Relaxed structures: Pnma Sb2S3(100) on Amm2 KNbO3(010)

1 cell of Sb2S3(100) on 2 of KNbO3(010), with [010] along [100]; the film is strained by +3.3% and +1.6% in the plane and −1.9% along its normal. The learned potential PET-MAD placed the film on the substrate, for up to three pairs of terminations. DFT then relaxed up to 6 Å on each side of the interface, with the rest of the substrate held and the rest of the film rigid, and the same atoms of each slab alone.

The interface (14 K, 14 Nb, 42 O, 24 S and 16 Sb atoms), relaxed in r2SCAN+rVV10:
110
Lattice="3.9654 0 0 0 11.4028 0 0 0 56" pbc="T T F"
O 1.984 1.568 6.813
O 1.984 7.27 6.813
K 0.002 0.03 7.778
K 0.002 5.731 7.778
O 0 3.104 8.069
O 0 8.806 8.069
Nb 1.982 2.7 8.168
Nb 1.982 8.402 8.168
O 1.983 4.515 9.398
O 1.983 10.216 9.398
O 1.982 1.567 9.601
O 1.982 7.269 9.601
O 3.964 0.091 10.938
Nb 1.997 5.601 10.915
O 3.964 5.793 10.938
Nb 1.997 11.302 10.915
K 0.003 2.858 10.963
K 0.003 8.559 10.963
O 1.983 4.355 12.331
O 1.983 10.056 12.331
O 1.983 1.504 12.356
O 1.983 7.205 12.356
Nb 1.983 2.756 13.764
O 0 2.938 13.764
K 0 5.684 13.764
Nb 1.983 8.457 13.764
O 0 8.639 13.764
K 0 11.385 13.764
O 1.983 1.504 15.172
O 1.983 4.355 15.197
O 1.983 7.205 15.172
O 1.983 10.056 15.197
O 0 0.087 16.606
K 0 2.833 16.606
Nb 1.983 5.606 16.606
O 0 5.788 16.606
K 0 8.534 16.606
Nb 1.983 11.308 16.606
O 1.983 1.504 18.039
O 1.983 4.355 18.014
O 1.983 7.205 18.039
O 1.983 10.056 18.014
Nb 1.983 2.756 19.447
O 0 2.938 19.447
K 0 5.684 19.447
Nb 1.983 8.457 19.447
O 0 8.639 19.447
K 0 11.385 19.447
O 1.981 1.494 20.831
O 1.979 7.193 20.838
O 1.981 4.334 20.936
O 1.98 10.015 20.926
K 0.004 2.846 22.228
O 3.959 0.077 22.27
Nb 2.014 5.643 22.288
O 3.96 5.823 22.281
K 0.006 8.576 22.272
Nb 2.021 11.297 22.319
O 1.975 1.554 23.601
O 1.98 7.332 23.62
O 1.977 4.575 23.83
O 1.98 10.198 23.831
Nb 1.981 2.759 24.981
O 3.96 3.14 25.051
Nb 1.981 8.422 25.098
O 3.962 8.772 25.216
K 0 5.741 25.289
K 0 0.068 25.581
O 1.978 1.761 26.431
O 1.979 7.146 26.364
S 1.981 9.847 27.803
Sb 0.003 8.122 28.402
S 3.961 1.302 28.611
S 1.958 6.312 29.489
Sb 1.976 0.266 29.778
Sb 3.963 4.073 30.335
S 3.956 8.997 30.707
S 1.98 2.732 31.33
Sb 1.861 7.322 31.726
S 3.948 5.501 32.352
S 2.006 11.278 33.386
Sb 0.027 1.6 34.012
S 0.023 8.479 34.312
S 2.01 3.358 35.076
Sb 2.006 9.711 35.362
Sb 0.028 5.689 35.991
S 0.024 0.63 36.265
S 2.013 6.897 37.056
Sb 2.011 2.397 37.336
S 0.024 4.116 37.966
S 2.006 9.822 38.996
Sb 0.017 8.101 39.631
S 0.025 1.222 39.917
S 2.005 6.339 40.688
Sb 2.008 11.395 40.968
Sb 0.018 4.015 41.603
S 0.024 9.073 41.885
S 1.999 2.802 42.664
Sb 2.002 7.304 42.941
S 0.022 5.58 43.579
S 1.999 11.213 44.602
Sb 0.014 1.562 45.241
S 0.024 8.441 45.616
S 2.006 3.291 46.259
Sb 2.007 9.745 46.617
Sb 0.02 5.858 47.287
S 0.022 0.571 47.482
S 2.003 6.947 48.434
Sb 2.005 2.455 48.537
S 0.022 4.098 49.174

The strained slab of Pnma Sb2S3(100) alone (24 S and 16 Sb atoms), relaxed in r2SCAN+rVV10:
40
Lattice="3.9654 0 0 0 11.4028 0 0 0 34.56" pbc="T T F"
S 1.982 9.883 6.587
Sb 3.963 8.228 7.233
S 3.963 1.32 7.361
S 1.976 6.371 8.281
Sb 1.979 0.199 8.492
Sb 0 4.08 9.146
S 3.963 9.073 9.51
S 1.983 2.797 10.161
Sb 1.947 7.331 10.533
S 3.96 5.565 11.155
S 1.994 11.338 12.186
Sb 0.015 1.66 12.813
S 0.011 8.539 13.112
S 1.998 3.418 13.876
Sb 1.994 9.771 14.163
Sb 0.016 5.748 14.791
S 0.012 0.689 15.065
S 2.001 6.956 15.856
Sb 1.999 2.456 16.136
S 0.012 4.175 16.766
S 1.994 9.881 17.797
Sb 0.005 8.16 18.431
S 0.013 1.281 18.717
S 1.992 6.398 19.488
Sb 1.996 0.051 19.768
Sb 0.006 4.074 20.404
S 0.012 9.132 20.685
S 1.987 2.862 21.465
Sb 1.99 7.363 21.741
S 0.01 5.639 22.379
S 1.987 11.272 23.402
Sb 0.002 1.621 24.041
S 0.012 8.5 24.416
S 1.994 3.35 25.059
Sb 1.994 9.805 25.417
Sb 0.008 5.918 26.087
S 0.01 0.63 26.282
S 1.99 7.006 27.234
Sb 1.993 2.514 27.338
S 0.01 4.158 27.974
